Relaxed point defects in Ca3Cu2Sn2P4 (P-3m1)

Each is one defect in a periodic cell, named by the atoms that it adds and removes. Nearby atoms may have rearranged, and its site needn't be the most stable one. Unless it was free, the lattice is the bulk crystal's, which may come from another functional.

One interstitial Sn atom (Ca21Cu14P28Sn15, charge +1, atomic moments summing to 0.5 μB), relaxed in r2SCAN+rVV10:
78
Lattice="-7.9632 6.8964 0 -9.954 -3.4482 0 -1.9908 3.4482 17.3037" pbc="T T T"
Ca -7.958 6.893 0.003
Cu -5.959 -1.146 1.942
P -9.955 1.148 1.939
P -13.936 1.151 1.933
P -5.973 1.15 1.927
P -1.99 1.151 1.941
Cu -11.934 2.299 1.936
Cu -7.961 2.304 1.943
Cu -3.971 2.306 1.937
P -15.922 4.598 1.949
P -11.943 4.594 1.934
P -7.966 4.597 1.948
Cu -9.944 -1.141 1.963
Cu -15.915 2.309 1.962
Cu -9.945 5.748 1.958
Ca -3.971 0.018 3.839
Ca -5.983 3.448 3.837
Ca -11.961 0.025 3.868
Ca -7.934 -0.007 3.852
Ca -9.97 3.421 3.876
Ca -13.892 3.452 3.872
Ca -7.963 6.901 3.864
P -9.962 -1.092 5.621
P -15.882 2.298 5.615
P -9.983 5.734 5.637
P -7.965 2.251 5.674
P -4.055 2.334 5.663
P -13.844 5.782 5.685
P -11.949 2.288 5.751
Sn -2.033 1.189 6.908
Sn -15.911 4.64 6.884
Sn -7.958 4.575 6.885
Sn -9.973 1.146 7.117
Sn -13.972 1.169 7.111
Sn -5.984 1.166 7.101
Sn -11.938 4.609 7.122
Sn -7.961 6.895 8.648
Sn -11.929 2.281 10.191
Sn -7.94 2.302 10.174
Sn -3.941 2.281 10.182
Sn -13.939 5.735 10.171
Sn -9.963 5.708 10.413
Sn -5.924 5.709 10.389
Sn -17.919 5.769 10.41
P -5.964 1.161 11.541
P -13.857 1.114 11.631
P -9.947 1.197 11.618
P -12.032 4.562 11.607
P -7.951 4.541 11.672
P -15.892 4.612 11.66
P -9.997 8.049 11.681
Ca -5.952 3.42 13.426
Ca -9.977 3.456 13.441
Ca -15.906 6.922 13.418
Ca -11.987 6.89 13.421
Ca -7.961 6.894 13.43
Ca -11.93 -0.001 13.458
Ca -13.942 3.428 13.456
Cu -9.954 1.148 15.345
Cu -15.935 4.6 15.337
Cu -11.953 4.589 15.349
Cu -7.97 4.594 15.328
P -17.912 5.749 15.346
P -9.955 5.748 15.344
Cu -9.964 8.036 15.333
P -11.941 2.295 15.366
P -7.957 2.3 15.355
P -3.98 2.294 15.363
Cu -3.988 4.583 15.354
P -13.934 5.747 15.362
P -5.969 5.746 15.351
Cu -13.942 8.039 15.363
Ca -13.933 3.445 17.299
Ca -9.951 3.449 17.298
Ca -5.971 3.45 17.298
Ca -15.931 6.894 17.3
Ca -11.938 6.897 17.299
Ca -7.965 6.901 17.291

P in place of one Ca atom (Ca20Cu14P29Sn14, charge +1), loosely relaxed in r2SCAN+rVV10:
77
Lattice="-7.9632 6.8964 0 -9.954 -3.4482 0 -1.9908 3.4482 17.3037" pbc="T T T"
Ca -11.953 -0.03 0.006
Ca -6.002 3.46 -0.001
P -7.873 -2.249 1.755
P -2.071 1.161 1.908
P -8.011 4.525 1.898
Cu -5.93 -1.135 1.976
P -9.982 1.089 1.982
P -5.984 1.145 1.999
P -14.003 1.183 2.007
Cu -11.965 2.281 2.049
Cu -7.994 2.251 1.998
Cu -4.019 2.336 1.991
P -11.936 4.588 2.012
Cu -9.983 -1.253 2.095
Cu -16.043 2.322 2.102
Cu -9.923 5.776 2.059
P -16.963 4.001 3.523
Ca -7.985 -0.075 4.009
Ca -11.937 -0.036 4.019
Ca -3.944 0.034 3.98
Ca -14.013 3.485 4.012
Ca -9.943 3.485 3.977
Ca -6.022 3.499 4.006
P -11.954 2.327 5.821
P -7.992 2.317 5.818
P -3.997 2.337 5.827
P -13.929 5.787 5.815
P -9.925 5.775 5.754
P -9.966 -1.083 5.894
P -15.888 2.326 5.889
Sn -7.971 4.659 7.149
Sn -2.002 1.146 7.158
Sn -13.941 1.173 7.216
Sn -9.995 1.209 7.208
Sn -6.004 1.193 7.184
Sn -15.927 4.643 7.222
Sn -11.924 4.665 7.156
Sn -11.931 2.267 10.125
Sn -7.962 2.264 10.118
Sn -3.97 2.268 10.135
Sn -17.91 5.692 10.129
Sn -13.91 5.708 10.121
Sn -9.94 5.707 10.132
Sn -5.96 5.71 10.148
P -9.963 1.12 11.5
P -5.987 1.127 11.509
P -15.924 4.579 11.522
P -11.94 4.561 11.52
P -7.97 4.562 11.519
P -3.974 4.568 11.527
P -9.971 8.013 11.518
Ca -11.955 -0.023 13.348
Ca -13.958 3.418 13.344
Ca -9.971 3.41 13.346
Ca -5.995 3.424 13.344
Ca -15.962 6.879 13.345
Ca -11.973 6.867 13.342
Ca -7.99 6.87 13.336
Cu -9.987 1.123 15.345
P -11.967 2.276 15.304
P -7.985 2.274 15.334
Cu -15.959 4.562 15.288
Cu -11.983 4.568 15.285
Cu -7.989 4.576 15.298
Cu -4.011 4.566 15.291
P -17.935 5.725 15.306
P -13.959 5.72 15.315
P -9.978 5.725 15.291
P -5.996 5.723 15.289
Cu -13.961 8.016 15.296
Cu -9.98 8.015 15.297
P -11.963 9.168 15.308
Ca -9.991 3.499 17.243
Ca -5.972 3.438 17.278
Ca -15.9 6.834 17.255
Ca -11.98 6.884 17.301
Ca -10.008 10.307 17.296

P in place of one Ca atom (Ca20Cu14P29Sn14, charge -1), relaxed in r2SCAN+rVV10:
77
Lattice="-7.9632 6.8964 0 -9.954 -3.4482 0 -1.9908 3.4482 17.3037" pbc="T T T"
Ca -11.95 -0.035 0.023
Ca -9.996 3.417 0.009
Ca -6.002 3.467 0.023
P -7.893 -2.26 1.546
P -8.031 4.527 1.82
Cu -5.954 -1.123 1.926
P -2.088 1.153 1.887
Cu -9.97 -1.244 2.05
P -9.982 1.095 2.02
P -14.003 1.188 2.033
P -5.99 1.151 2.028
Cu -7.99 2.266 2.01
Cu -4.022 2.347 2.01
P -11.965 4.587 2.004
Cu -9.952 5.769 2.014
Cu -16.065 2.346 2.089
Cu -11.96 2.276 2.083
P -16.844 4.114 3.454
Ca -3.956 0.023 3.947
Ca -9.94 3.507 3.95
Ca -11.882 -0.1 3.997
Ca -8.011 -0.076 4.008
Ca -14.051 3.477 3.985
Ca -6.025 3.561 3.968
P -11.958 2.349 5.787
P -7.986 2.339 5.786
P -3.998 2.349 5.81
P -13.931 5.792 5.82
P -9.927 5.804 5.752
P -15.868 2.327 5.947
P -9.983 -0.977 6.035
Sn -11.915 4.664 7.136
Sn -7.995 4.66 7.142
Sn -13.908 1.179 7.217
Sn -6.005 1.21 7.16
Sn -2.027 1.177 7.181
Sn -15.937 4.67 7.241
Sn -10.006 1.332 7.271
Sn -11.945 2.236 10.109
Sn -7.939 2.236 10.131
Sn -3.972 2.249 10.145
Sn -17.908 5.672 10.142
Sn -13.906 5.693 10.133
Sn -9.943 5.696 10.131
Sn -5.956 5.674 10.167
P -9.963 1.108 11.505
P -11.941 4.534 11.528
P -7.983 4.545 11.534
P -15.921 4.557 11.528
P -9.967 8.006 11.537
P -5.966 1.095 11.553
P -3.986 4.54 11.56
Ca -7.983 6.86 13.347
Ca -11.948 -0.037 13.369
Ca -13.957 3.399 13.356
Ca -9.968 3.392 13.363
Ca -5.997 3.407 13.361
Ca -15.96 6.858 13.359
Ca -11.955 6.855 13.359
P -11.963 2.272 15.299
P -7.977 2.267 15.323
Cu -15.956 4.549 15.3
Cu -11.979 4.559 15.285
Cu -7.99 4.57 15.305
Cu -4.01 4.557 15.299
P -17.932 5.711 15.27
P -13.955 5.707 15.305
P -9.972 5.722 15.276
P -5.994 5.719 15.297
Cu -13.959 8.003 15.293
Cu -9.983 8.01 15.309
P -11.967 9.162 15.295
Cu -9.977 1.111 15.362
Ca -5.983 3.436 17.288
Ca -9.999 3.515 17.251
Ca -15.891 6.805 17.279
Ca -10.01 10.302 17.302

P in place of one Ca atom (Ca20Cu14P29Sn14, charge -3), loosely relaxed in r2SCAN+rVV10:
77
Lattice="-7.9632 6.8964 0 -9.954 -3.4482 0 -1.9908 3.4482 17.3037" pbc="T T T"
Ca -7.985 -0.034 0.023
Ca -13.905 3.421 0.017
Ca -5.959 3.426 -0.001
Ca -9.936 3.466 0.033
P -2.046 1.17 1.434
P -7.887 -2.299 1.812
P -7.924 4.52 1.797
Cu -3.976 2.314 1.884
Cu -9.944 -1.25 2.044
Cu -5.922 -1.157 1.979
P -9.957 1.097 1.994
P -5.952 1.128 2.008
P -13.912 1.159 2.026
Cu -15.939 2.313 2.018
Cu -7.961 2.251 2.006
P -11.878 4.626 2.013
Cu -11.9 2.319 2.07
Cu -9.827 5.807 2.053
P -1.18 0.718 3.442
Ca -13.974 3.476 3.935
Ca -5.969 3.477 3.908
Ca -11.903 -0.065 3.992
Ca -8.035 -0.105 3.95
Ca -3.881 0.034 3.989
Ca -9.885 3.59 3.96
P -7.958 2.326 5.738
P -15.976 2.364 5.696
P -11.95 2.358 5.751
P -4.008 2.353 5.8
P -13.942 5.786 5.79
P -9.943 -0.999 5.974
P -10.047 5.712 5.973
Sn -6.007 1.211 7.139
Sn -14.014 1.261 7.095
Sn -7.96 4.633 7.128
Sn -2.02 1.212 7.189
Sn -9.97 1.311 7.228
Sn -15.94 4.622 7.156
Sn -12.036 4.579 7.244
Sn -11.92 2.234 10.127
Sn -13.922 5.709 10.143
Sn -5.95 5.692 10.142
Sn -7.926 2.229 10.16
Sn -3.961 2.248 10.158
Sn -17.878 5.682 10.173
Sn -9.928 5.691 10.171
P -11.957 4.55 11.542
P -9.936 1.097 11.566
P -5.943 1.113 11.594
P -15.904 4.546 11.571
P -7.966 4.547 11.565
P -3.986 4.562 11.553
P -9.939 8.01 11.565
Ca -9.947 3.412 13.348
Ca -11.943 -0.021 13.374
Ca -13.917 3.396 13.374
Ca -5.946 3.428 13.371
Ca -15.912 6.869 13.359
Ca -11.919 6.864 13.361
Ca -7.953 6.863 13.363
Cu -9.939 1.123 15.311
P -11.915 2.284 15.272
P -7.944 2.274 15.28
Cu -15.913 4.568 15.304
Cu -11.925 4.579 15.307
Cu -7.964 4.564 15.306
P -17.886 5.722 15.287
P -13.912 5.729 15.305
P -9.932 5.723 15.292
P -5.956 5.725 15.325
Cu -13.924 8.011 15.291
Cu -9.943 8.015 15.321
P -11.927 9.165 15.273
Cu -3.967 4.569 15.388
Ca -6.022 3.367 17.263
Ca -13.89 3.528 17.276
Ca -19.841 6.853 17.297

Ca in place of one P atom (Ca22Cu14P27Sn14, charge +1), loosely relaxed in r2SCAN+rVV10:
77
Lattice="-7.9632 6.8964 0 -9.954 -3.4482 0 -1.9908 3.4482 17.3037" pbc="T T T"
P -13.995 1.172 1.944
P -8.034 4.616 1.925
P -8.038 -2.273 1.984
Cu -10.018 -1.136 2.021
Cu -6.033 -1.122 1.961
P -10.03 1.16 1.967
P -6.035 1.166 1.953
P -2.062 1.163 1.973
Cu -15.973 2.325 1.966
Cu -12.005 2.337 1.97
Cu -8.023 2.326 1.958
Cu -4.036 2.312 1.99
P -12.02 4.629 1.953
Cu -10.024 5.777 1.968
Ca -12.025 0.017 3.895
Ca -8.013 0.069 3.86
Ca -14.001 3.517 3.935
Ca -10.029 3.467 3.889
Ca -6.014 3.489 3.891
Ca -8.04 6.832 3.88
Ca -4.075 -0.033 3.997
P -8.012 2.351 5.649
P -12.007 2.294 5.718
P -4.02 2.307 5.656
P -15.944 2.358 5.677
P -9.978 5.69 5.779
P -14.276 5.854 5.833
Sn -1.932 1.239 6.785
Sn -9.944 1.127 6.916
Sn -7.85 4.615 7.012
Sn -14.051 1.156 7.088
Sn -6.029 1.244 7.084
Ca -16.723 4.784 7.227
Sn -10.891 3.971 7.574
Sn -13.714 4.327 7.802
Sn -8.013 2.297 10.057
Sn -3.995 2.307 10.058
Sn -9.992 5.821 10.119
Sn -6.037 5.798 10.113
Sn -12.01 2.253 10.167
Sn -17.908 5.739 10.227
Sn -13.979 5.82 10.337
P -10.003 1.15 11.517
P -6.008 1.212 11.534
P -11.99 4.624 11.51
P -8.057 4.606 11.465
P -4.103 4.61 11.495
P -9.973 8.103 11.535
P -15.939 4.613 11.61
Ca -12.026 0.037 13.364
Ca -13.983 3.458 13.381
Ca -10.017 3.471 13.354
Ca -6.061 3.492 13.36
Ca -15.987 6.934 13.384
Ca -11.994 6.936 13.368
Ca -8.027 6.912 13.369
Cu -10.03 1.173 15.302
P -12.008 2.329 15.308
P -8.029 2.326 15.314
P -4.05 2.332 15.309
Cu -15.995 4.617 15.311
Cu -12.013 4.625 15.306
Cu -8.041 4.617 15.309
Cu -4.06 4.619 15.311
P -17.979 5.777 15.318
P -13.993 5.775 15.32
P -10.014 5.778 15.305
P -6.038 5.772 15.316
Cu -14.007 8.068 15.304
Cu -10.028 8.077 15.303
Ca -14.005 3.467 17.297
Ca -10.027 3.471 17.288
Ca -6.04 3.477 17.293
Ca -2.057 3.475 17.29
Ca -15.992 6.917 17.29
Ca -12.013 6.925 17.287
Ca -8.021 6.92 17.292

Ca in place of one P atom (Ca22Cu14P27Sn14, charge +3), loosely relaxed in r2SCAN+rVV10:
77
Lattice="-7.9632 6.8964 0 -9.954 -3.4482 0 -1.9908 3.4482 17.3037" pbc="T T T"
Ca -11.931 0.014 0.087
Ca -7.964 0.015 0.104
Ca -3.987 -0.002 0.102
Ca -0.022 0.022 0.056
Ca -13.916 3.448 0.056
Ca -9.967 3.422 0.127
Ca -5.963 3.427 0.056
Cu -9.943 -1.138 2.036
Cu -5.964 -1.147 2.039
P -13.941 1.154 1.975
P -9.955 1.154 2.013
P -5.969 1.151 2.001
P -1.99 1.154 1.999
Cu -15.919 2.312 1.971
Cu -11.945 2.308 2.048
Cu -7.95 2.314 2.045
Cu -3.968 2.308 2.035
P -15.927 4.6 1.965
P -11.947 4.603 2.007
P -7.963 4.603 1.965
Cu -9.943 5.758 2.035
Ca -11.937 0.014 3.977
Ca -7.946 0.004 3.983
Ca -3.968 0.009 3.996
Ca -13.948 3.461 3.985
Ca -9.956 3.457 3.991
Ca -5.965 3.472 3.974
Ca -7.957 6.896 3.968
P -9.95 -1.137 5.757
P -15.945 2.324 5.79
P -11.965 2.324 5.798
P -7.961 2.301 5.775
P -3.971 2.336 5.777
P -9.939 5.741 5.811
P -13.918 5.78 5.817
Sn -13.973 1.19 7.145
Sn -9.981 1.158 7.148
Sn -5.969 1.205 7.15
Sn -1.988 1.176 7.15
Sn -15.951 4.646 7.161
Sn -11.954 4.619 7.178
Sn -7.969 4.594 7.151
Sn -7.971 2.109 10.045
Sn -3.826 2.32 10.046
Sn -6.089 5.815 10.042
Sn -11.878 2.252 10.129
Sn -13.943 5.654 10.136
Sn -9.967 5.765 10.142
Sn -17.898 5.714 10.227
P -4.132 4.696 11.348
P -5.801 1.178 11.366
P -8.002 4.393 11.366
P -11.936 4.554 11.515
P -9.976 1.012 11.75
P -16 4.649 11.732
P -9.851 8.069 11.752
Ca -12.412 0.259 13.183
Ca -7.927 6.392 13.188
Ca -15.497 7.116 13.203
Ca -9.969 3.404 13.307
Ca -5.978 3.436 13.289
Ca -13.941 3.477 13.327
Ca -11.911 6.851 13.28
Ca -17.997 5.757 14.038
Cu -9.941 1.333 15.327
P -11.969 2.281 15.323
P -7.916 2.272 15.322
P -3.976 2.384 15.327
Cu -15.807 4.55 15.291
Cu -11.892 4.576 15.329
P -13.894 5.74 15.327
P -9.895 5.681 15.318
P -6.001 5.744 15.328
Cu -10.171 7.901 15.326
Cu -7.941 4.535 15.387
Cu -4.038 4.648 15.392
Cu -13.853 8.043 15.381

Ca in place of one P atom (Ca22Cu14P27Sn14, charge -1), relaxed in r2SCAN+rVV10:
77
Lattice="-7.9632 6.8964 0 -9.954 -3.4482 0 -1.9908 3.4482 17.3037" pbc="T T T"
P -7.952 -2.278 1.933
P -9.965 1.158 1.935
P -1.991 1.171 1.933
Cu -15.9 2.307 1.917
P -11.953 4.613 1.934
P -7.97 4.601 1.893
Cu -9.962 5.767 1.924
Cu -9.941 -1.122 2.006
Cu -5.955 -1.125 1.969
P -13.941 1.15 1.953
P -5.982 1.163 1.964
Cu -11.941 2.31 2.001
Cu -7.974 2.317 2.002
Cu -3.986 2.305 1.987
Ca -7.914 6.838 3.733
Ca -7.95 0.009 3.93
Ca -13.948 3.445 3.945
Ca -10.002 3.529 3.94
Ca -11.975 -0.021 3.957
Ca -3.937 0.005 3.972
Ca -6.007 3.487 3.975
P -8.084 2.313 5.61
P -11.946 2.283 5.67
P -4.093 2.317 5.682
P -15.998 2.435 5.747
P -13.883 5.731 5.722
P -9.73 5.997 5.704
Sn -9.979 0.905 6.708
Sn -6.032 1.114 7.096
Sn -13.917 1.272 7.102
Sn -7.995 4.536 7.06
Ca -17.857 4.596 7.082
Sn -11.849 4.665 7.116
Sn -2.918 0.894 7.593
Sn -14.911 4.253 7.672
Sn -11.948 2.328 10.019
Sn -7.956 2.324 10.091
Sn -13.929 5.838 10.142
Sn -9.91 5.793 10.141
Sn -3.966 2.359 10.179
Sn -17.895 5.755 10.158
Sn -5.991 5.772 10.186
P -13.942 1.228 11.54
P -9.964 1.158 11.475
P -11.942 4.639 11.466
P -5.973 1.205 11.565
P -15.918 4.637 11.567
P -7.984 4.596 11.587
P -9.957 8.096 11.568
Ca -11.952 0.049 13.332
Ca -13.934 3.5 13.339
Ca -9.978 3.456 13.319
Ca -5.976 3.492 13.349
Ca -15.947 6.935 13.335
Ca -11.947 6.926 13.337
Ca -7.967 6.924 13.34
Cu -9.965 1.172 15.308
P -11.944 2.336 15.3
P -7.969 2.322 15.313
P -3.984 2.335 15.31
Cu -15.942 4.62 15.297
Cu -11.955 4.626 15.288
Cu -7.977 4.613 15.287
Cu -3.994 4.631 15.294
P -17.921 5.776 15.314
P -13.94 5.778 15.304
P -9.953 5.774 15.295
P -5.977 5.778 15.315
Cu -13.943 8.072 15.288
Cu -9.967 8.068 15.292
Ca -11.949 0.033 17.261
Ca -13.94 3.475 17.294
Ca -9.961 3.483 17.289
Ca -5.985 3.479 17.281
Ca -15.909 6.914 17.283
Ca -11.954 6.902 17.28
Ca -7.972 6.896 17.284

Ca in place of one Cu atom (Ca22Cu13P28Sn14, charge +1), relaxed in r2SCAN+rVV10:
77
Lattice="-7.9632 6.8964 0 -9.954 -3.4482 0 -1.9908 3.4482 17.3037" pbc="T T T"
P -9.977 1.332 1.842
P -15.75 4.519 1.831
P -2.141 1.055 1.854
Cu -5.919 -1.1 1.969
P -13.943 1.136 1.963
P -5.991 1.165 1.977
Cu -15.899 2.272 1.953
Cu -11.993 2.343 1.956
Cu -7.944 2.337 1.962
Cu -4.021 2.311 1.956
P -11.948 4.606 1.999
P -7.947 4.607 1.972
Cu -9.95 5.684 1.963
Ca -9.933 -1.15 2.601
Ca -3.938 -0.008 3.942
Ca -9.988 3.429 3.934
Ca -13.945 3.499 3.933
Ca -5.968 3.463 3.929
Ca -12.213 0.166 4.056
Ca -7.688 0.186 4.098
Ca -7.962 6.582 4.077
P -9.949 -1.127 5.487
P -15.884 2.295 5.819
P -4.024 2.298 5.802
P -11.964 2.355 5.819
P -7.966 2.385 5.814
P -9.966 5.725 5.835
P -13.891 5.767 5.828
Sn -9.975 1.133 7.096
Sn -1.969 1.208 7.093
Sn -15.977 4.659 7.097
Sn -13.941 1.161 7.236
Sn -6.002 1.188 7.239
Sn -11.96 4.622 7.269
Sn -7.966 4.649 7.256
Sn -3.954 2.249 10.151
Sn -11.916 2.267 10.156
Sn -7.967 2.268 10.152
Sn -17.896 5.72 10.158
Sn -13.926 5.704 10.165
Sn -9.946 5.729 10.159
Sn -5.942 5.734 10.15
P -9.962 1.134 11.545
P -5.981 1.131 11.517
P -15.921 4.577 11.549
P -11.942 4.571 11.54
P -7.96 4.585 11.513
P -3.971 4.567 11.516
P -9.949 8.026 11.545
Ca -5.972 3.446 13.333
Ca -15.935 6.891 13.343
Ca -11.948 6.885 13.338
Ca -7.963 6.886 13.344
Ca -11.946 -0.004 13.355
Ca -13.93 3.431 13.353
Ca -9.955 3.438 13.354
Cu -9.961 1.14 15.306
P -11.944 2.295 15.346
P -7.961 2.298 15.29
P -3.979 2.299 15.29
Cu -15.934 4.591 15.277
Cu -11.947 4.587 15.303
Cu -7.968 4.593 15.281
Cu -3.993 4.588 15.302
P -17.914 5.741 15.308
P -13.928 5.746 15.293
P -9.948 5.746 15.305
P -5.97 5.747 15.301
Cu -13.942 8.043 15.257
Cu -9.96 8.034 15.279
Ca -6.006 3.424 17.241
Ca -15.882 6.879 17.235
Ca -11.947 6.939 17.239
Ca -13.954 3.46 17.267
Ca -9.941 3.461 17.266
Ca -7.965 6.898 17.261
Ca -9.951 10.32 17.263

Cu in place of one P atom (Ca21Cu15P27Sn14, charge +2), relaxed in r2SCAN+rVV10:
77
Lattice="-7.9632 6.8964 0 -9.954 -3.4482 0 -1.9908 3.4482 17.3037" pbc="T T T"
Cu -5.974 -1.149 2.007
P -13.929 1.145 1.991
P -9.954 1.138 2.026
P -5.978 1.148 2.008
P -1.977 1.153 2.018
Cu -15.915 2.306 2.015
Cu -11.938 2.293 2.006
Cu -7.962 2.303 2.016
Cu -3.968 2.289 2.012
P -15.936 4.605 2.049
P -11.945 4.6 1.962
P -7.961 4.602 1.997
Cu -9.945 5.751 2.001
Cu -9.946 -1.147 2.062
Ca -11.968 -0.016 4.024
Ca -7.957 0.027 4.028
Ca -3.974 -0.018 3.968
Ca -9.98 3.44 3.953
Ca -13.922 3.47 3.959
Ca -5.959 3.466 3.959
Ca -7.977 6.88 4.014
P -4.043 2.236 5.789
P -15.878 2.338 5.784
P -11.991 2.29 5.8
P -7.964 2.394 5.775
P -9.978 5.683 5.81
P -13.903 5.753 5.838
Cu -10.02 -1.073 6.522
Sn -2.116 1.044 7.11
Sn -15.851 4.593 7.122
Sn -13.967 1.102 7.174
Sn -6.047 1.18 7.18
Sn -9.922 1.375 7.174
Sn -11.944 4.531 7.209
Sn -7.945 4.669 7.154
Sn -7.964 2.286 10.042
Sn -9.947 5.776 10.033
Sn -3.939 2.248 10.063
Sn -11.92 2.282 10.07
Sn -17.889 5.741 10.097
Sn -13.931 5.718 10.102
Sn -5.91 5.779 10.063
P -5.97 1.143 11.448
P -11.928 4.602 11.444
P -7.952 4.616 11.391
P -3.977 4.573 11.446
P -9.949 1.16 11.466
P -15.916 4.597 11.495
P -9.936 8.041 11.474
Ca -11.952 -0.001 13.326
Ca -13.938 3.441 13.321
Ca -5.979 3.445 13.313
Ca -9.948 3.451 13.312
Ca -15.931 6.9 13.326
Ca -11.946 6.899 13.313
Ca -7.971 6.886 13.325
Cu -9.965 1.144 15.29
P -11.944 2.297 15.303
P -7.968 2.295 15.298
P -3.98 2.296 15.3
Cu -15.937 4.597 15.288
Cu -11.949 4.591 15.287
Cu -7.968 4.593 15.288
Cu -3.993 4.592 15.291
P -17.921 5.744 15.305
P -13.932 5.742 15.293
P -9.951 5.741 15.299
P -5.971 5.746 15.302
Cu -13.943 8.044 15.286
Cu -9.964 8.036 15.29
Ca -11.946 0.003 17.298
Ca -13.933 3.445 17.298
Ca -9.959 3.451 17.3
Ca -5.977 3.452 17.294
Ca -15.924 6.896 17.293
Ca -11.945 6.895 17.291
Ca -7.963 6.897 17.3

Cu in place of one P atom (Ca21Cu15P27Sn14, charge -2), loosely relaxed in r2SCAN+rVV10:
77
Lattice="-7.9632 6.8964 0 -9.954 -3.4482 0 -1.9908 3.4482 17.3037" pbc="T T T"
Ca -11.936 -0.005 0.036
Ca -7.964 -0.003 0.035
Ca -3.983 0.002 0.023
Ca -13.934 3.447 0.024
Ca -9.953 3.449 0.024
Ca -5.969 3.449 0.026
Ca -17.908 3.457 0.034
Cu -5.966 -1.138 2.027
P -13.932 1.146 1.979
P -9.956 1.147 1.999
P -5.973 1.15 1.974
P -1.976 1.154 2.001
Cu -15.916 2.313 2.034
Cu -11.937 2.302 2.026
Cu -7.958 2.302 2.02
Cu -3.961 2.299 2.022
P -15.929 4.605 2
P -11.939 4.602 1.951
P -7.957 4.599 1.977
Cu -9.929 5.758 2.018
Cu -9.939 -1.135 2.09
Ca -3.939 -0.002 3.953
Ca -9.957 3.435 3.967
Ca -13.942 3.478 3.955
Ca -5.966 3.452 3.958
Ca -11.943 0.002 4.06
Ca -7.978 0.011 4.068
Ca -7.956 6.918 4.064
P -15.851 2.266 5.738
P -4.058 2.257 5.721
P -9.975 5.675 5.738
P -13.86 5.785 5.697
P -12.016 2.374 5.75
P -7.958 2.389 5.766
Cu -10.016 -1.122 5.96
Sn -15.939 4.626 6.879
Sn -2.049 1.136 6.997
Sn -10.025 1.191 6.953
Sn -13.948 1.131 7.12
Sn -5.989 1.161 7.114
Sn -11.979 4.635 7.13
Sn -7.964 4.634 7.128
Sn -11.913 2.268 10.111
Sn -7.948 2.28 10.14
Sn -3.957 2.268 10.136
Sn -13.953 5.718 10.122
Sn -9.929 5.749 10.112
Sn -17.901 5.716 10.153
Sn -5.939 5.722 10.157
P -11.944 4.589 11.513
P -9.95 1.144 11.569
P -5.963 1.134 11.566
P -13.928 1.152 11.589
P -15.94 4.573 11.589
P -7.951 4.568 11.575
P -9.961 8.034 11.575
Ca -11.948 0 13.359
Ca -13.929 3.449 13.358
Ca -5.968 3.442 13.357
Ca -9.96 3.45 13.353
Ca -15.922 6.894 13.359
Ca -11.952 6.885 13.356
Ca -7.974 6.879 13.359
Cu -9.957 1.146 15.328
P -7.958 2.301 15.344
P -3.975 2.298 15.347
Cu -15.934 4.594 15.329
Cu -11.95 4.587 15.335
Cu -7.972 4.594 15.331
Cu -3.986 4.59 15.332
P -17.914 5.748 15.339
P -13.931 5.746 15.348
P -9.953 5.746 15.344
P -5.967 5.748 15.349
Cu -13.941 8.041 15.333
Cu -9.96 8.038 15.332
P -11.939 2.299 15.354

Cu in place of one P atom (Ca21Cu15P27Sn14, charge +1, atomic moments summing to 0.5 μB), relaxed in r2SCAN+rVV10:
77
Lattice="-7.9632 6.8964 0 -9.954 -3.4482 0 -1.9908 3.4482 17.3037" pbc="T T T"
Ca -9.953 -3.447 0
Ca -11.943 -0.003 0
Ca -7.965 0.002 0.002
Ca -5.972 3.448 0.001
Cu -5.97 -1.145 2.004
P -13.931 1.143 1.985
P -9.957 1.139 2.023
P -5.976 1.147 1.995
P -1.977 1.153 2.017
Cu -15.913 2.31 2.01
Cu -11.936 2.297 2.003
Cu -7.96 2.306 2.01
Cu -3.963 2.293 2.01
P -15.937 4.605 2.031
P -11.944 4.598 1.958
P -7.961 4.601 1.993
Cu -9.94 5.755 1.998
Cu -9.944 -1.142 2.058
Ca -3.967 -0.018 3.942
Ca -9.974 3.444 3.936
Ca -13.925 3.468 3.937
Ca -5.96 3.459 3.937
Ca -11.959 -0.009 4.011
Ca -7.961 0.021 4.013
Ca -7.962 6.89 4.004
P -4.049 2.232 5.778
P -15.864 2.309 5.771
P -12 2.313 5.787
P -7.973 2.387 5.767
P -9.975 5.694 5.797
P -13.9 5.764 5.8
Cu -9.996 -1.067 6.488
Sn -2.103 1.073 7.073
Sn -15.843 4.573 7.081
Sn -7.951 4.653 7.144
Sn -13.96 1.096 7.162
Sn -6.056 1.173 7.164
Sn -9.962 1.373 7.164
Sn -11.958 4.557 7.187
Sn -9.95 5.773 10.048
Sn -3.943 2.248 10.089
Sn -11.915 2.28 10.079
Sn -7.959 2.287 10.062
Sn -17.888 5.737 10.107
Sn -13.928 5.729 10.102
Sn -5.917 5.761 10.075
P -7.964 4.61 11.42
P -5.968 1.146 11.479
P -9.947 1.159 11.484
P -15.913 4.595 11.5
P -11.936 4.599 11.453
P -3.976 4.569 11.467
P -9.935 8.038 11.495
Ca -11.951 0.001 13.342
Ca -13.939 3.439 13.335
Ca -5.983 3.447 13.334
Ca -9.953 3.45 13.33
Ca -15.93 6.897 13.34
Ca -11.946 6.895 13.333
Ca -7.968 6.888 13.342
Cu -9.966 1.143 15.3
P -11.945 2.299 15.311
P -7.966 2.297 15.304
P -3.982 2.298 15.305
Cu -15.938 4.596 15.292
Cu -11.951 4.588 15.298
Cu -7.971 4.591 15.296
Cu -3.995 4.589 15.299
P -17.92 5.746 15.308
P -13.932 5.743 15.3
P -9.952 5.743 15.304
P -5.972 5.749 15.305
Cu -13.946 8.04 15.293
Cu -9.966 8.035 15.296
Ca -5.976 3.448 17.3
Ca -15.925 6.893 17.3
Ca -11.944 6.895 17.299
